Relaxed structures from a DFT study of an O vacancy holding one H in amorphous InGaZnO4

They can include metastable forms and reference structures, such as a clean host or a free molecule. Learned potentials proposed many of the starting structures, and made any amorphous part.

A periodic cell (Ga24HIn24O95Zn24, charge +1), relaxed in HSE06:
168
Lattice="12.747 0 0 0 12.747 0 0 0 12.747" pbc="T T T"
O 2.637 4.379 0.05
In 8.7 1.815 0.125
O 6.826 2.935 0.102
In 7.035 10.181 0.137
O 9.914 3.476 0.249
O 3.814 7.046 0.21
O 6.772 5.732 0.323
O 10.456 7.003 0.316
O 8.239 12.252 0.294
Zn 5.1 2.045 0.486
O 6.012 8.383 0.546
Ga 9.998 11.516 0.535
O 9.044 9.649 0.645
In 3.369 11.624 0.625
O 11.304 0.067 0.699
In 0.244 3.219 0.788
O 1.553 12.628 1.097
O 1.001 6.712 1.153
Zn 3.868 8.728 1.309
O 3.995 0.805 1.503
O 12.604 10.257 1.451
Zn 6.971 7.149 1.659
Zn 3.399 4.078 1.796
Zn 6.724 4.259 1.766
Zn 10.148 4.002 2.045
Ga 10.361 6.996 2.118
Zn 12.516 12.165 2.122
O 8.274 1.67 2.169
O 1.814 2.957 2.214
O 5.089 3.26 2.163
Ga 2.241 1.133 2.339
O 11.656 2.766 2.357
O 7.015 10.37 2.402
O 3.876 10.473 2.384
O 9.655 11.436 2.538
In 7.786 12.453 2.455
O 11.186 5.518 2.709
O 8.56 7.299 2.683
In 8.952 9.42 2.775
O 8.313 4.377 2.937
O 3.441 7.82 3.02
O 10.885 8.519 3.009
In 1.519 6.87 3.139
Ga 12.392 9.546 3.112
Zn 5.096 1.588 3.227
O 6.185 6.11 3.172
Ga 5.43 10.688 3.34
O 0.639 0.815 3.414
O 3.031 5.226 3.423
O 5.938 12.493 3.599
Ga 4.483 6.482 3.744
O 3.25 1.539 3.983
Ga 12.084 2.147 4.016
O 1.102 8.819 3.984
O 12.01 11.135 3.966
In 8.473 2.51 4.077
Ga 7.961 5.873 4.086
Zn 2.991 9.633 4.214
In 2.33 3.473 4.506
O 8.384 0.293 4.561
In 10.162 11.92 4.565
O 6.513 2.105 4.831
In 11.315 5.297 4.754
O 5.007 9.662 4.784
O 10.179 3.41 4.862
O 0.434 6.319 4.856
O 8.924 9.863 4.876
Zn 0.486 12.323 4.897
O 0.317 3.438 5.009
O 9.514 6.426 5.048
O 2.385 11.546 5.048
O 11.28 0.893 5.102
H 8.002 9.955 5.153
Ga 6.661 0.272 5.393
Ga 3.239 0.389 5.435
O 4.598 6.913 5.502
O 7.338 4.854 5.563
Zn 5.799 3.649 5.741
O 3.921 3.666 5.808
Ga 5.953 8.297 5.795
O 4.892 0.009 6.059
O 11.475 8.909 6.137
In 0.53 7.919 6.159
In 9.478 8.13 6.21
O 2.248 1.366 6.633
Zn 3.778 5.578 6.601
O 2.19 9.087 6.65
O 10.148 11.695 6.671
Zn 9.76 3.73 6.76
O 0.153 12.058 6.814
O 11.458 4.923 6.881
Zn 1.844 10.931 6.852
Ga 0.245 3.841 6.991
O 1.942 4.562 7.069
Zn 11.701 10.525 7.113
O 7.151 12.195 7.066
In 10.97 0.822 7.288
Ga 7.246 5.42 7.325
O 9.36 2.022 7.619
O 12.564 2.156 7.605
O 5.53 4.794 7.552
O 5.577 8.815 7.575
Ga 8.645 11.344 7.693
In 3.203 2.9 7.841
O 8.474 9.482 7.785
Ga 1.078 0.642 7.996
O 10.148 7.187 8.05
O 8.699 4.63 8.139
In 5.249 12.386 8.053
O 3.427 6.822 8.22
In 3.627 8.92 8.185
O 0.321 7.176 8.275
O 4.742 1.658 8.427
Ga 11.607 5.954 8.549
O 2.188 11.93 8.467
O 7.057 6.725 8.73
O 0.138 4.495 8.992
Zn 10.01 8.977 8.961
O 11.682 9.959 9.02
In 1.811 5.729 9.078
O 11.99 0.32 9.236
In 5.047 5.952 9.243
O 4.609 10.746 9.168
O 1.805 1.858 9.319
In 6.85 8.867 9.282
O 9.432 11.717 9.296
O 3.398 4.354 9.421
In 8.796 2.764 9.493
In 8.936 6.284 9.645
Zn 0.305 8.578 9.723
O 2.189 9.356 9.738
In 12.598 2.524 9.902
Ga 5.571 1.903 10.043
O 6.78 3.226 10.005
Ga 11.3 11.525 10.049
O 6.14 0.135 10.068
Ga 2.07 11.189 10.14
O 10.715 3.129 10.237
O 10.921 5.988 10.308
O 8.845 8.283 10.406
O 5.123 7.849 10.512
Zn 8.102 12.219 10.637
O 6.946 10.431 10.731
Ga 5.19 11.437 10.814
O 8.697 1.263 10.934
O 1.946 6.731 10.946
Zn 2.548 1.31 11.042
O 8.644 4.781 11.028
O 0.471 11.341 11.1
O 5.332 5.219 11.158
Zn 3.176 8.357 11.209
O 3.242 12.19 11.185
Zn 3.713 4.03 11.267
O 4.307 2.165 11.417
Ga 10.555 4.455 11.524
O 12.346 8.413 11.543
Ga 6.964 4.329 11.62
O 10.521 10.835 11.597
O 0.726 1.924 11.856
In 10.243 8.729 11.922
Ga 5.488 6.886 12.171
Zn 0.146 0.098 12.329
O 12.304 4.678 12.285
Zn 12.292 6.621 12.429
O 2.666 9.649 12.648
Zn 0.666 9.769 12.555
O 5.308 11.315 12.632
Ga 2.234 6.153 12.669

A periodic cell (Ga24HIn24O95Zn24, charge +1), relaxed in r2SCAN:
168
Lattice="12.747 0 0 0 12.747 0 0 0 12.747" pbc="T T T"
O 2.212 9.775 0.032
In 9.077 1.532 0.138
O 2.967 4.534 0.134
O 3.784 7.46 0.054
O 6.66 8.007 0.095
In 7.057 10.081 0.109
O 10.482 6.832 0.246
O 10.05 3.401 0.257
O 8.213 12.081 0.269
Zn 5.161 1.883 0.429
O 11.002 0.231 0.621
Ga 10.088 11.252 0.644
In 3.18 11.664 0.565
O 6.989 4.953 0.701
O 9.049 9.473 0.717
In 0.123 3.259 0.834
O 1.008 6.777 1.082
O 1.279 12.625 1.196
Zn 7.236 6.665 1.32
O 11.965 10.47 1.272
O 3.805 0.795 1.362
Zn 3.341 8.875 1.396
Zn 3.568 3.958 1.84
Zn 7.13 3.416 1.864
Ga 10.453 6.919 2.048
Zn 10.156 3.954 2.082
O 8.364 1.641 2.223
O 1.804 2.989 2.155
O 5.204 3.029 2.221
Zn 12.182 12.471 2.19
Ga 2.061 1.148 2.337
O 6.878 10.259 2.327
O 11.61 2.687 2.423
O 3.695 10.575 2.372
In 7.745 12.384 2.405
O 9.573 11.325 2.533
O 11.33 5.475 2.709
O 8.606 7.027 2.669
In 8.804 9.257 2.861
Ga 12.219 9.667 2.946
Zn 4.92 1.329 3.036
O 5.989 6.584 2.994
O 3.242 7.873 3.02
O 10.873 8.44 2.967
O 8.494 4.138 3.146
In 1.333 6.941 3.095
Ga 5.319 10.69 3.247
O 3.008 5.205 3.333
O 0.52 0.909 3.548
O 5.861 12.491 3.524
H 6.358 7.292 3.559
Ga 4.278 6.531 3.702
O 0.995 8.99 3.695
O 3.166 1.474 3.926
O 11.959 11.251 3.86
Ga 8.334 5.711 4.103
Ga 11.972 2.219 4.172
Zn 2.822 9.721 4.201
In 8.852 2.153 4.288
O 8.271 0.007 4.527
In 2.343 3.467 4.472
In 10.03 11.62 4.625
O 4.807 9.751 4.719
In 11.492 5.323 4.791
Zn 0.52 12.242 4.844
O 0.566 6.39 4.933
O 8.981 9.729 4.858
O 10.819 0.96 4.973
O 0.347 3.504 5.049
O 10.38 3.481 4.965
O 6.886 2.112 5.129
O 2.358 11.559 5.099
O 9.689 6.407 5.151
Ga 6.662 0.27 5.442
Ga 3.235 0.408 5.44
O 7.136 5.191 5.406
O 4.495 6.968 5.453
Zn 5.874 3.632 5.568
O 3.99 3.665 5.708
Ga 5.725 8.449 5.718
O 4.891 0.038 6.057
O 11.659 9.017 6.129
In 9.665 8.245 6.154
In 0.636 7.925 6.308
O 2.306 1.452 6.626
Zn 3.817 5.569 6.562
O 2.274 9.133 6.686
O 10.149 11.651 6.733
O 0.107 12.207 6.749
Zn 9.91 3.775 6.854
O 11.56 4.988 6.943
Zn 1.845 10.948 6.917
Ga 0.326 3.877 7.063
O 2.047 4.557 7.124
O 7.137 12.219 7.143
Ga 7.228 5.423 7.225
Zn 11.785 10.603 7.161
In 10.93 0.814 7.257
O 12.538 2.182 7.548
O 5.532 4.726 7.503
O 5.575 8.965 7.484
O 9.35 2.058 7.594
O 8.48 9.428 7.738
Ga 8.604 11.288 7.684
In 3.337 2.945 7.85
Ga 1.087 0.762 7.934
O 10.225 7.237 8.03
O 8.672 4.642 8.067
In 5.246 12.391 8.082
O 3.454 6.805 8.195
O 0.39 7.199 8.35
In 3.68 8.903 8.349
O 4.787 1.649 8.495
O 2.091 12.009 8.471
Ga 11.659 5.995 8.593
O 7.062 6.739 8.595
O 0.2 4.51 9.033
Zn 10.005 9.013 8.966
O 11.667 10.025 9.025
In 1.889 5.721 9.145
O 11.866 0.384 9.244
In 5.124 5.91 9.207
In 6.896 8.87 9.187
O 4.497 10.796 9.183
O 1.793 1.936 9.307
O 9.355 11.593 9.324
In 8.784 2.724 9.509
O 3.528 4.386 9.511
In 8.928 6.248 9.569
Zn 0.21 8.652 9.689
O 2.078 9.46 9.771
In 12.559 2.534 9.924
Ga 5.601 1.873 10.134
O 6.772 3.248 10.071
Ga 11.176 11.582 10.07
O 6.119 0.098 10.195
O 10.696 3.252 10.159
O 5.052 7.995 10.199
Ga 1.943 11.312 10.154
O 10.932 6.058 10.321
O 8.796 8.244 10.334
O 6.928 10.402 10.7
Zn 8.086 12.173 10.707
Ga 5.185 11.326 10.827
O 8.907 1.153 10.879
O 8.67 4.794 11.047
O 1.838 6.717 11.029
Zn 2.513 1.421 11.054
O 0.324 11.482 11.098
O 5.55 5.446 11.248
O 3.125 12.268 11.218
Zn 3.97 4.13 11.344
Zn 2.698 8.51 11.347
O 4.286 2.21 11.435
Ga 10.545 4.505 11.541
O 12.269 8.438 11.499
O 10.469 10.745 11.603
Ga 7.077 4.17 11.789
O 0.687 1.965 11.886
Ga 5.38 7.222 11.869
In 10.141 8.594 11.899
O 12.355 4.677 12.212
Zn 12.383 6.615 12.245
Zn 12.728 0.208 12.36
Zn 0.265 9.977 12.493
O 5.084 10.911 12.599
O 6.948 2.435 12.708
Ga 2.351 6.207 12.737

A periodic cell (Ga24HIn24O95Zn24, charge +1), relaxed in HSE06:
168
Lattice="12.747 0 0 0 12.747 0 0 0 12.747" pbc="T T T"
O 3.784 7.46 0.032
O 2.22 9.773 0.028
In 9.059 1.544 0.144
O 3.012 4.555 0.135
O 6.628 8.026 0.12
In 7.053 10.088 0.109
O 10.017 3.405 0.257
O 10.482 6.871 0.261
O 8.207 12.088 0.276
Zn 5.148 1.896 0.425
O 11.002 0.235 0.617
Ga 10.08 11.268 0.637
In 3.192 11.652 0.558
O 6.981 4.983 0.681
O 9.04 9.491 0.715
In 0.129 3.244 0.824
O 1.02 6.743 1.097
O 1.29 12.62 1.186
O 11.963 10.477 1.265
O 3.806 0.772 1.37
Zn 7.192 6.682 1.356
Zn 3.355 8.864 1.388
Zn 7.109 3.449 1.853
Zn 3.549 3.961 1.857
O 1.8 2.973 2.114
Zn 10.158 3.967 2.076
Ga 10.428 6.936 2.06
O 8.361 1.637 2.222
O 5.191 3.008 2.203
Zn 12.19 12.459 2.176
Ga 2.062 1.147 2.327
O 6.891 10.277 2.324
O 11.623 2.711 2.415
O 3.731 10.558 2.354
In 7.756 12.386 2.41
O 9.575 11.336 2.529
O 11.299 5.495 2.722
O 8.591 7.046 2.681
In 8.802 9.275 2.865
Ga 12.211 9.677 2.936
Zn 4.905 1.311 3.034
O 5.972 6.559 3.031
O 3.233 7.834 2.997
O 10.862 8.461 2.951
O 8.484 4.15 3.135
In 1.324 6.961 3.099
Ga 5.339 10.675 3.266
O 3.008 5.172 3.378
O 0.52 0.908 3.53
O 5.876 12.486 3.529
H 6.356 7.229 3.63
O 1.007 9.008 3.64
Ga 4.262 6.523 3.737
O 3.154 1.487 3.934
O 11.956 11.253 3.857
Ga 8.336 5.716 4.112
Ga 11.981 2.222 4.155
Zn 2.846 9.723 4.178
In 8.841 2.171 4.268
O 8.284 0.026 4.518
In 2.363 3.463 4.525
In 10.036 11.642 4.616
O 4.819 9.72 4.714
In 11.482 5.322 4.789
O 9.022 9.756 4.847
Zn 0.523 12.247 4.833
O 0.533 6.425 4.921
O 10.835 0.974 4.971
O 0.358 3.498 5.04
O 10.366 3.486 4.958
O 6.904 2.111 5.144
O 9.7 6.418 5.141
O 2.367 11.568 5.091
Ga 6.674 0.275 5.437
Ga 3.241 0.412 5.445
O 7.175 5.156 5.427
O 4.462 6.967 5.473
Zn 5.895 3.624 5.634
Ga 5.824 8.414 5.707
O 4.003 3.627 5.762
O 4.899 0.051 6.057
In 9.63 8.248 6.141
O 11.638 8.997 6.153
In 0.604 7.913 6.338
O 2.301 1.432 6.637
Zn 3.828 5.565 6.586
O 2.222 9.124 6.721
O 10.143 11.679 6.723
O 0.108 12.188 6.735
Zn 9.89 3.787 6.848
O 11.566 4.981 6.934
Zn 1.841 10.954 6.9
Ga 0.322 3.87 7.061
O 2.041 4.54 7.116
O 7.139 12.218 7.135
In 10.927 0.827 7.246
Ga 7.243 5.47 7.23
Zn 11.755 10.605 7.153
O 12.539 2.175 7.539
O 5.553 4.77 7.514
O 5.569 8.946 7.489
O 9.369 2.072 7.62
O 8.488 9.445 7.746
Ga 8.612 11.3 7.684
Ga 1.067 0.739 7.937
In 3.311 2.926 7.866
O 10.214 7.223 8.02
O 8.672 4.66 8.072
In 5.26 12.405 8.074
O 3.438 6.806 8.227
In 3.68 8.9 8.317
O 0.379 7.182 8.358
O 4.779 1.648 8.501
O 2.067 11.994 8.474
Ga 11.649 5.983 8.586
O 7.075 6.751 8.626
O 0.203 4.499 9.025
Zn 10.01 8.986 8.954
O 11.662 10.017 9.019
O 11.881 0.372 9.219
In 1.882 5.711 9.153
In 5.121 5.931 9.206
In 6.896 8.868 9.17
O 4.498 10.817 9.161
O 1.782 1.925 9.301
O 9.364 11.628 9.313
In 8.792 2.73 9.52
O 3.523 4.387 9.498
In 8.935 6.248 9.582
Zn 0.215 8.651 9.694
O 2.093 9.454 9.767
In 12.562 2.521 9.907
Ga 5.606 1.868 10.131
O 6.783 3.231 10.077
Ga 11.181 11.573 10.055
O 6.123 0.095 10.181
O 10.708 3.22 10.175
O 5.066 7.997 10.2
Ga 1.943 11.301 10.153
O 10.929 6.026 10.309
O 8.82 8.238 10.343
O 6.937 10.389 10.69
Zn 8.098 12.18 10.705
Ga 5.208 11.311 10.8
O 8.887 1.172 10.895
Zn 2.511 1.412 11.047
O 8.677 4.778 11.033
O 1.833 6.703 11.032
O 0.319 11.475 11.087
O 5.558 5.454 11.227
O 3.102 12.263 11.224
Zn 3.986 4.134 11.331
Zn 2.705 8.502 11.339
O 4.288 2.21 11.426
Ga 10.548 4.482 11.537
O 12.262 8.438 11.501
O 10.462 10.756 11.596
Ga 7.087 4.174 11.786
O 0.673 1.965 11.872
Ga 5.389 7.223 11.862
In 10.141 8.616 11.909
O 12.334 4.674 12.244
Zn 12.368 6.617 12.28
Zn 12.73 0.201 12.356
Zn 0.271 9.978 12.491
O 5.094 10.922 12.571
O 6.946 2.457 12.717
Ga 2.357 6.205 12.735

A periodic cell (Ga24HIn24O95Zn24, charge +1), relaxed in r2SCAN:
168
Lattice="12.747 0 0 0 12.747 0 0 0 12.747" pbc="T T T"
O 2.904 4.352 0.001
O 6.937 2.907 0.107
O 2.343 9.773 0.069
In 9.17 1.567 0.193
O 10.103 3.421 0.241
In 7.068 10.172 0.158
O 10.483 6.86 0.262
O 8.273 12.078 0.3
O 5.917 8.446 0.448
Zn 5.169 2.025 0.473
In 3.262 11.72 0.547
O 11.066 0.213 0.628
O 9.016 9.458 0.733
Ga 10.119 11.267 0.662
In 0.118 3.261 0.812
O 6.278 5.826 0.784
O 1.011 6.56 1.114
Zn 3.914 8.792 1.176
O 1.351 12.614 1.165
O 11.963 10.426 1.262
O 3.853 0.857 1.389
Zn 6.779 4.177 1.729
Zn 3.486 4.064 1.805
Zn 6.652 7.301 1.933
O 5.143 3.165 2.148
Zn 10.123 3.936 2.073
Ga 10.281 6.909 2.061
O 8.44 1.582 2.159
O 1.787 3.027 2.157
O 3.836 10.556 2.25
Zn 12.296 12.422 2.189
Ga 2.143 1.184 2.31
O 11.601 2.675 2.371
O 6.953 10.312 2.43
In 7.786 12.402 2.439
O 9.605 11.331 2.57
O 11.182 5.471 2.701
O 8.462 7.117 2.7
O 3.508 7.726 2.73
O 8.353 4.253 2.932
In 8.844 9.287 2.915
Ga 12.224 9.602 2.942
O 10.854 8.404 2.986
In 1.615 6.909 3.06
Zn 5.088 1.548 3.204
H 5.909 7.847 3.289
Ga 5.361 10.701 3.28
O 3.102 5.226 3.366
O 0.587 0.923 3.469
O 1.099 8.961 3.531
O 5.899 12.484 3.551
Ga 4.631 6.57 3.667
Zn 2.676 10.038 3.788
O 3.229 1.535 3.919
O 12.01 11.189 3.856
O 6.121 5.46 3.981
Ga 11.952 2.213 4.12
In 8.527 2.396 4.112
Ga 8.068 5.679 4.146
In 2.334 3.511 4.426
O 8.36 0.222 4.589
In 10.082 11.708 4.626
O 6.489 2.082 4.741
In 11.425 5.344 4.738
O 4.535 9.903 4.693
O 10.334 3.327 4.782
O 0.556 6.423 4.833
O 9.048 9.765 4.915
Zn 0.374 12.392 4.92
O 0.323 3.51 5.014
O 2.266 11.612 5.021
O 11.249 0.785 5.109
O 9.552 6.434 5.079
Zn 5.825 3.885 5.206
Ga 6.627 0.265 5.382
Ga 3.223 0.415 5.381
O 4.055 7.022 5.387
O 3.967 3.651 5.723
O 7.82 4.468 5.71
Ga 4.397 8.697 6.01
O 4.852 12.699 6.036
In 9.798 8.238 6.101
O 11.829 8.961 6.104
In 0.816 7.864 6.281
Zn 3.754 5.531 6.525
O 2.304 1.412 6.614
Zn 9.727 3.724 6.667
O 2.537 9.079 6.741
O 10.198 11.59 6.731
O 11.48 4.93 6.844
Zn 1.971 10.921 6.854
O 0.218 12.078 6.855
Ga 0.281 3.835 6.994
O 1.998 4.569 7.098
O 7.128 12.196 7.068
Zn 11.83 10.529 7.169
In 11.003 0.761 7.27
O 5.537 4.83 7.398
Ga 7.339 5.13 7.369
O 9.364 1.964 7.493
O 5.404 8.892 7.507
O 12.589 2.139 7.575
Ga 8.614 11.3 7.652
In 3.347 2.926 7.772
O 8.445 9.442 7.765
Ga 1.159 0.703 7.959
O 10.239 7.25 7.974
In 5.233 12.341 8.048
O 8.815 4.508 8.293
O 3.429 6.819 8.265
O 0.398 7.172 8.293
O 4.795 1.624 8.423
Ga 11.636 5.961 8.501
O 7.168 6.671 8.514
O 2.22 11.951 8.474
In 3.768 8.834 8.814
Zn 9.989 9.004 8.948
O 0.143 4.481 8.951
O 11.662 9.976 9.044
In 1.861 5.656 9.117
In 5.165 5.947 9.148
In 6.939 8.817 9.196
O 11.89 0.368 9.278
O 1.834 1.912 9.307
O 4.567 10.773 9.281
O 9.393 11.676 9.274
In 8.91 2.536 9.431
O 3.548 4.36 9.426
In 8.963 6.252 9.597
Zn 0.165 8.555 9.711
In 12.589 2.526 9.906
O 6.907 3.142 9.933
O 2.035 9.423 9.869
O 6.216 0.086 10.047
Ga 5.651 1.836 10.027
Ga 11.212 11.553 10.075
O 10.701 3.183 10.234
Ga 1.963 11.301 10.173
O 10.959 6.038 10.256
O 5.285 7.856 10.281
O 8.828 8.245 10.355
O 6.987 10.387 10.732
Zn 8.189 12.102 10.749
Ga 5.307 11.403 10.847
O 8.813 1.157 10.979
O 1.63 6.631 10.99
Zn 2.561 1.429 11.059
O 5.615 5.276 11.111
O 0.335 11.454 11.106
Zn 3.991 4.051 11.246
O 3.127 12.285 11.21
O 8.665 5.018 11.256
O 4.407 2.15 11.391
Ga 7.101 4.154 11.535
Ga 10.561 4.524 11.53
Zn 2.475 8.39 11.488
O 12.302 8.462 11.56
O 10.412 10.769 11.588
O 0.718 1.965 11.867
In 10.171 8.626 11.931
O 12.371 4.675 12.173
Ga 5.48 6.912 12.153
Zn 12.369 6.62 12.343
Zn 0.035 0.209 12.357
Ga 2.254 6.02 12.647
O 3.682 7.223 12.576
Zn 0.382 9.989 12.555
O 5.262 11.302 12.645

A periodic cell (Ga24HIn24O95Zn24, charge +1), relaxed in HSE06:
168
Lattice="12.747 0 0 0 12.747 0 0 0 12.747" pbc="T T T"
O 2.935 4.378 0.002
O 6.9 2.935 0.104
O 2.335 9.777 0.069
In 9.215 1.552 0.2
O 10.086 3.418 0.238
In 7.064 10.174 0.16
O 10.478 6.891 0.284
O 8.268 12.062 0.308
O 5.926 8.45 0.442
Zn 5.148 2.035 0.471
In 3.266 11.713 0.54
O 11.059 0.206 0.624
O 9.012 9.463 0.735
Ga 10.112 11.259 0.661
In 0.121 3.252 0.805
O 6.275 5.835 0.783
O 1.029 6.557 1.123
Zn 3.909 8.785 1.183
O 1.355 12.613 1.159
O 11.957 10.433 1.263
O 3.855 0.837 1.405
Zn 6.759 4.179 1.728
Zn 3.467 4.064 1.818
Zn 6.657 7.307 1.932
O 8.442 1.564 2.14
O 1.779 3.011 2.13
Zn 10.127 3.951 2.063
Ga 10.269 6.924 2.079
O 5.125 3.157 2.154
O 3.848 10.553 2.244
Zn 12.301 12.409 2.183
Ga 2.14 1.182 2.307
O 11.608 2.688 2.366
O 6.956 10.311 2.435
In 7.793 12.393 2.437
O 9.602 11.329 2.576
O 11.167 5.485 2.711
O 8.459 7.133 2.716
O 3.51 7.686 2.718
O 8.348 4.249 2.933
In 8.844 9.298 2.919
Ga 12.222 9.607 2.937
O 10.847 8.42 2.987
In 1.616 6.913 3.066
Zn 5.073 1.534 3.201
H 5.898 7.847 3.3
Ga 5.365 10.697 3.283
O 3.079 5.211 3.391
O 0.581 0.919 3.457
O 1.107 8.969 3.482
O 5.913 12.478 3.55
Ga 4.628 6.56 3.682
Zn 2.674 10.057 3.782
O 3.215 1.544 3.929
O 12.002 11.185 3.858
O 6.121 5.457 3.973
Ga 11.957 2.212 4.11
In 8.536 2.385 4.075
Ga 8.069 5.673 4.147
In 2.348 3.51 4.454
O 8.37 0.222 4.574
In 10.083 11.708 4.627
O 6.516 2.085 4.731
In 11.43 5.331 4.735
O 4.534 9.893 4.687
O 10.322 3.318 4.775
O 0.54 6.449 4.829
O 9.073 9.753 4.918
Zn 0.374 12.391 4.912
O 0.334 3.503 5.008
O 2.277 11.626 5.021
O 11.251 0.788 5.104
O 9.569 6.426 5.063
Zn 5.836 3.881 5.207
Ga 6.64 0.274 5.373
Ga 3.231 0.424 5.392
O 4.062 7.014 5.396
O 3.978 3.643 5.746
O 7.81 4.503 5.727
Ga 4.387 8.692 6.007
O 4.865 12.719 6.036
In 9.834 8.221 6.071
O 11.842 8.957 6.119
In 0.811 7.851 6.302
Zn 3.765 5.528 6.548
O 2.313 1.403 6.632
Zn 9.705 3.725 6.663
O 2.522 9.072 6.724
O 10.191 11.606 6.727
O 11.487 4.92 6.834
Zn 1.971 10.922 6.848
O 0.219 12.07 6.841
Ga 0.283 3.829 6.993
O 1.999 4.557 7.097
O 7.139 12.211 7.061
Zn 11.814 10.538 7.171
In 11.005 0.767 7.259
O 5.537 4.859 7.425
Ga 7.335 5.148 7.387
O 9.384 1.97 7.519
O 5.392 8.883 7.503
O 12.59 2.133 7.566
Ga 8.617 11.311 7.661
In 3.337 2.92 7.788
O 8.43 9.464 7.786
Ga 1.148 0.689 7.96
O 10.235 7.241 7.95
In 5.26 12.366 8.043
O 8.805 4.509 8.3
O 3.417 6.831 8.29
O 0.392 7.159 8.295
O 4.788 1.626 8.44
Ga 11.633 5.948 8.489
O 7.176 6.679 8.536
O 2.188 11.935 8.481
In 3.78 8.847 8.814
O 0.149 4.473 8.944
Zn 9.984 8.981 8.928
O 11.652 9.965 9.041
In 1.857 5.654 9.124
In 5.157 5.974 9.155
In 6.95 8.81 9.199
O 11.902 0.355 9.255
O 1.822 1.908 9.301
O 4.577 10.798 9.257
O 9.401 11.707 9.271
In 8.917 2.536 9.444
O 3.538 4.368 9.422
In 8.967 6.245 9.602
Zn 0.165 8.55 9.718
In 12.588 2.515 9.886
O 6.917 3.129 9.942
O 2.049 9.422 9.867
O 6.224 0.088 10.045
Ga 5.654 1.835 10.037
Ga 11.211 11.544 10.064
O 10.712 3.161 10.241
O 10.951 6.011 10.233
Ga 1.949 11.296 10.178
O 5.287 7.877 10.268
O 8.848 8.232 10.356
O 7.002 10.378 10.732
Ga 5.337 11.386 10.825
Zn 8.207 12.109 10.758
O 8.807 1.173 11.001
Zn 2.554 1.426 11.048
O 1.635 6.628 10.992
O 5.626 5.296 11.099
O 0.319 11.448 11.101
Zn 4.007 4.063 11.239
O 3.091 12.285 11.222
O 8.672 5.01 11.251
O 4.4 2.156 11.383
Ga 7.104 4.158 11.53
Ga 10.565 4.507 11.523
Zn 2.475 8.395 11.488
O 12.291 8.456 11.564
O 10.408 10.768 11.585
O 0.696 1.971 11.857
In 10.165 8.633 11.935
O 12.35 4.681 12.205
Ga 5.482 6.915 12.163
Zn 0.041 0.206 12.354
Zn 12.359 6.626 12.392
Ga 2.262 6.03 12.645
O 3.686 7.234 12.564
Zn 0.372 9.989 12.553
O 5.252 11.284 12.616
